Relaxed structures: PtGe2 on InAs(001)

The contact is strained to fit the semiconductor's face, in one or more orientations, and the learned potential PET-MAD chose the terminations. DFT then relaxed each cell, with the semiconductor's middle held.

A periodic cell with two interfaces (As17Ge20In17Pt13), relaxed in r2SCAN:
67
Lattice="4.319 4.319 0 -4.319 4.319 0 1.019 -1.2907 40.9155" pbc="T T T"
In -2.159 2.159 0.763
In 2.16 2.159 0.763
As -2.16 4.319 2.291
As 2.16 4.319 2.291
In 0 0 3.817
In 0 4.319 3.817
As 0 2.159 5.344
As 0 6.478 5.344
In -2.187 2.229 6.864
In 2.174 2.155 6.873
As 2.201 4.357 8.338
As -1.847 4.315 8.434
In 0.203 0.627 9.484
In -0.994 2.948 10.663
In 1.378 4.739 10.823
As 2.427 1.98 11.838
As 4.24 3.713 11.933
Pt -0.411 4.497 12.882
Pt 1.736 6.612 12.856
Ge 1.211 2.869 13.828
Ge 3.352 5.045 13.85
Ge -2.019 3.922 14.698
Ge 0.133 6.085 14.754
Pt 0.685 1.235 15.661
Pt 2.838 3.399 15.69
Ge -0.923 2.844 16.69
Ge 1.236 4.993 16.694
Ge 2.306 1.789 17.579
Ge 4.449 3.929 17.573
Pt 1.76 6.639 18.545
Pt -0.405 4.485 18.558
Ge 1.212 2.871 19.547
Ge 3.366 5.016 19.544
Ge -2.038 3.954 20.429
Ge 0.142 6.112 20.438
Pt 0.665 1.242 21.403
Pt 2.841 3.395 21.46
Ge -0.941 2.862 22.392
Ge 1.209 5.021 22.429
Ge 2.293 1.744 23.289
Ge 4.482 3.945 23.309
Pt -0.424 4.463 24.298
Pt 1.783 6.65 24.309
Ge 1.153 2.766 25.253
Ge 3.428 5.022 25.302
Ge 0.103 6.163 26.128
Ge -1.929 3.881 26.262
Pt 2.739 3.382 27.028
Pt 0.676 1.212 27.19
As 0.972 4.824 28.014
Pt -0.957 3.358 28.442
In 2.477 1.428 29.187
In -0.887 0.727 29.404
As -1.115 3.048 30.936
As 3.192 3.058 31.091
In 0.977 3.047 32.538
In 1.099 7.3 32.513
As 1.023 0.848 34.03
As 1.019 5.183 34.071
In -1.14 5.188 35.571
In 3.178 5.188 35.571
As -1.141 3.028 37.098
As 3.178 3.028 37.098
In 1.019 3.028 38.625
In 1.019 7.347 38.625
As 1.019 0.869 40.152
As 1.019 5.188 40.152

A periodic cell with two interfaces (As18Ge20In18Pt10), relaxed in r2SCAN:
66
Lattice="4.319 4.319 0 -4.319 4.319 0 2.1508 2.1692 41.4779" pbc="T T T"
In 2.16 2.159 0.763
In 2.159 6.478 0.763
As -2.159 4.319 2.291
As 2.159 4.319 2.291
In 0 4.319 3.817
In 0 8.638 3.817
As 0 2.159 5.344
As 0 6.478 5.344
In -2.152 6.444 6.868
In 2.151 6.516 6.868
As 2.157 4.321 8.329
As -2.162 4.321 8.453
In 0.071 4.25 9.914
In 4.243 4.395 9.913
As -0.003 6.482 11.325
As -0.003 2.163 11.543
In -2.019 6.101 12.984
In 2.013 6.868 12.984
As 2.153 4.325 13.991
Pt -2.165 4.326 15.047
Ge 0.084 3.449 15.223
Ge 4.225 5.203 15.225
Ge -1.248 6.288 16.38
Ge 1.237 6.684 16.381
Pt 2.154 4.327 16.552
Pt -2.167 4.328 17.934
Ge 0.159 3.418 18.021
Ge 4.145 5.238 18.023
Ge -1.252 6.312 19.283
Ge 1.236 6.664 19.283
Pt 2.151 4.328 19.384
Pt 2.151 8.648 20.773
Ge 0.177 3.422 20.855
Ge 4.125 5.236 20.855
Pt 2.151 4.329 22.236
Ge -1.261 6.303 22.153
Ge 1.244 6.674 22.153
Pt 2.151 8.649 23.624
Ge 0.167 3.414 23.725
Ge 4.134 5.245 23.725
Ge -1.258 6.322 24.986
Ge 1.241 6.655 24.986
Pt 2.151 4.329 25.075
Pt 2.151 8.648 26.456
Ge 0.19 3.412 26.628
Ge 4.113 5.246 26.628
Ge -1.289 6.399 27.784
Ge 1.275 6.578 27.784
Pt 2.152 4.329 27.961
As 2.152 8.649 29.015
In 0.374 4.185 30.021
In 3.93 4.471 30.022
As -0.008 6.488 31.464
As 4.311 6.488 31.679
In -2.097 6.436 33.09
In 2.081 6.541 33.091
As 2.151 4.329 34.577
As 2.151 8.648 34.646
In -0.009 4.329 36.134
In 4.31 4.329 36.134
As -0.009 6.488 37.66
As 4.31 6.488 37.66
In 2.151 2.169 39.187
In 2.151 6.488 39.187
As 2.151 4.329 40.714
As 2.151 8.648 40.714

A periodic cell with two interfaces (As32Ge38In35Pt24), relaxed in r2SCAN:
129
Lattice="8.6379 0 0 0 8.6379 0 -0.224 3.2477 40.2514" pbc="T T T"
In 2.159 2.16 0.763
In 6.478 2.16 0.763
In 2.159 6.478 0.763
In 6.478 6.478 0.763
As 2.16 4.319 2.291
As 6.478 4.319 2.291
As 2.16 8.638 2.291
As 6.478 8.638 2.291
In 0 4.319 3.817
In 4.319 4.319 3.817
In 0 8.638 3.817
In 4.319 8.638 3.817
As 0 2.159 5.344
As 4.319 2.159 5.344
As 0 6.478 5.344
As 4.319 6.478 5.344
In 2.157 2.136 6.878
In 6.477 2.194 6.878
In 2.157 6.51 6.878
In 6.477 6.453 6.878
As 2.13 4.324 8.353
As 6.464 4.324 8.446
As 2.141 8.642 8.442
As 6.467 8.643 8.35
In 0.032 4.326 9.948
In 4.239 4.325 9.919
In 4.355 8.646 9.922
In 8.566 8.645 9.935
As 4.26 2.167 11.452
As 8.551 2.163 11.472
As 4.262 6.486 11.45
As 8.556 6.49 11.474
In 2.094 1.794 12.975
In 6.36 2.53 13.043
In 6.363 6.126 13.042
In 2.102 6.867 12.978
Ge 0.42 4.329 14.704
Ge 8.3 8.643 14.697
Pt 6.657 4.333 15.135
Pt 2.036 8.654 15.143
Pt 2.303 2.924 15.401
Pt 2.297 5.743 15.407
Pt 6.485 1.443 15.473
Pt 6.475 7.227 15.469
Ge 4.262 4.335 16.027
Ge 4.081 1.369 16.11
Ge 4.075 7.3 16.117
Ge 7.27 2.93 17.243
Ge 7.268 5.741 17.236
Ge 7.273 8.651 17.41
Ge 1.123 8.651 17.548
Ge 1.138 2.866 17.604
Ge 1.133 5.807 17.609
Ge 4.283 4.335 18.606
Ge 4.255 7.236 18.679
Ge 4.258 10.069 18.671
Pt 6.192 2.906 19.548
Pt 1.891 4.332 19.527
Pt 6.197 5.764 19.543
Pt 1.866 7.218 19.575
Pt 6.168 8.655 19.621
Pt 1.867 10.089 19.562
Ge 8.138 4.336 20.403
Ge 8.112 10.088 20.442
Ge 8.108 7.216 20.455
Ge 2.61 2.896 21.507
Ge 2.611 5.767 21.509
Ge 2.574 8.657 21.538
Ge 5.112 2.885 21.82
Ge 5.109 5.788 21.799
Ge 5.072 8.657 21.863
Ge 8.225 4.332 22.908
Ge 8.205 7.199 22.948
Ge 8.2 10.094 22.922
Pt 1.508 2.881 23.787
Pt 5.849 4.35 23.762
Pt 1.515 5.762 23.792
Pt 5.835 7.199 23.81
Pt 1.481 8.665 23.797
Pt 5.837 10.097 23.819
Ge 3.463 4.325 24.525
Ge 3.427 7.223 24.53
Ge 3.442 10.097 24.641
Ge 6.589 2.918 25.769
Ge 6.583 5.774 25.844
Ge 6.575 8.641 25.777
Ge 0.478 2.866 26.126
Ge 0.485 5.777 26.1
Ge 0.458 8.64 26.128
Ge 3.57 4.243 26.985
Ge 3.526 7.271 26.971
Ge 3.678 10.101 27.139
Pt 5.482 2.96 27.994
Pt 1.273 4.283 27.97
Pt 5.172 5.773 27.993
Pt 1.294 7.245 27.971
Pt 5.398 8.575 27.953
Pt 1.322 10.059 28.084
In 7.584 5.068 28.968
In 7.512 9.796 29.034
In 3.017 5.617 29.681
As 1.906 3.008 30.122
As 6.3 7.379 30.068
As 1.988 8.145 30.224
As 6.366 3.122 30.452
In -0.119 7.578 31.737
In 4.066 3.21 31.791
In 4.206 7.582 31.784
In -0.035 3.238 31.936
As 4.109 5.397 33.353
As 8.428 5.455 33.355
As 4.098 9.713 33.365
As 8.41 9.683 33.392
In 1.935 5.407 34.907
In 6.254 5.407 34.907
In 1.935 9.726 34.907
In 6.254 9.726 34.907
As 1.935 3.248 36.434
As 6.254 3.248 36.434
As 1.935 7.567 36.434
As 6.254 7.567 36.434
In 4.095 3.248 37.961
In 8.414 3.248 37.961
In 4.095 7.567 37.961
In 8.414 7.567 37.961
As 4.095 5.407 39.488
As 8.414 5.407 39.488
As 4.095 9.726 39.488
As 8.414 9.726 39.488

A periodic cell with two interfaces (As15Ge21In16Pt15), relaxed in r2SCAN:
67
Lattice="4.319 4.319 0 -4.319 4.319 0 -0.6371 -2.8562 40.9342" pbc="T T T"
In -2.159 2.159 0.763
In 2.16 2.16 0.763
As -2.159 4.319 2.291
As 2.16 4.319 2.291
In 0 0 3.817
In 0 4.319 3.817
As 0 2.159 5.344
As 0 6.478 5.344
In 2.182 2.162 6.841
In -2.184 2.167 6.898
As 2.155 4.282 8.379
As -2.158 4.366 8.397
In -0.003 0.356 9.923
In 0 3.912 9.932
As -2.955 2.081 11.146
Pt -0.4 2.135 11.923
Pt -2.014 4.301 12.228
Pt 3.965 3.604 12.398
Ge 1.906 2.382 12.763
Ge 0.086 5.295 12.9
Ge -1.047 1.493 14.29
Ge -3.151 3.645 14.502
Pt 2.892 3.318 15.045
Pt 0.859 5.508 15.196
Ge 0.461 2.988 15.843
Ge -1.636 5.234 15.907
Ge -0.646 -0.243 17.371
Ge -2.747 1.908 17.483
Pt -2.461 4.398 18.135
Pt -0.277 2.225 18.151
Ge 2.186 2.573 18.88
Ge 0.016 4.697 18.904
Ge -1.061 1.486 20.446
Ge -3.208 3.614 20.427
Pt 2.964 3.328 21.161
Pt 0.763 5.441 21.196
Ge 0.466 2.966 21.933
Ge -1.7 5.139 21.882
Ge -0.564 -0.186 23.398
Ge -2.745 1.913 23.456
Pt -2.404 4.41 24.201
Pt -0.272 2.26 24.288
Ge 2.19 2.57 24.821
Ge 0.077 4.7 24.939
Ge -3.288 3.605 26.379
Ge -1.079 1.467 26.549
Pt 2.958 3.322 27.124
Pt -3.533 1.234 27.186
Ge -1.622 5.219 27.657
Pt -1.841 2.914 28.605
In 0.824 3.108 28.819
In -0.153 -0.682 29.567
Pt -0.451 5.255 29.992
As -2.269 1.133 30.316
As 1.438 1.247 30.666
In -0.663 1.529 32.469
In -0.601 5.806 32.54
As -0.635 -0.656 34.024
As -0.631 3.649 34.059
In -2.797 3.622 35.59
In 1.522 3.622 35.59
As -2.797 1.463 37.117
As 1.522 1.463 37.117
In -0.637 1.463 38.644
In -0.637 5.782 38.644
As -0.637 -0.697 40.171
As -0.637 3.622 40.171
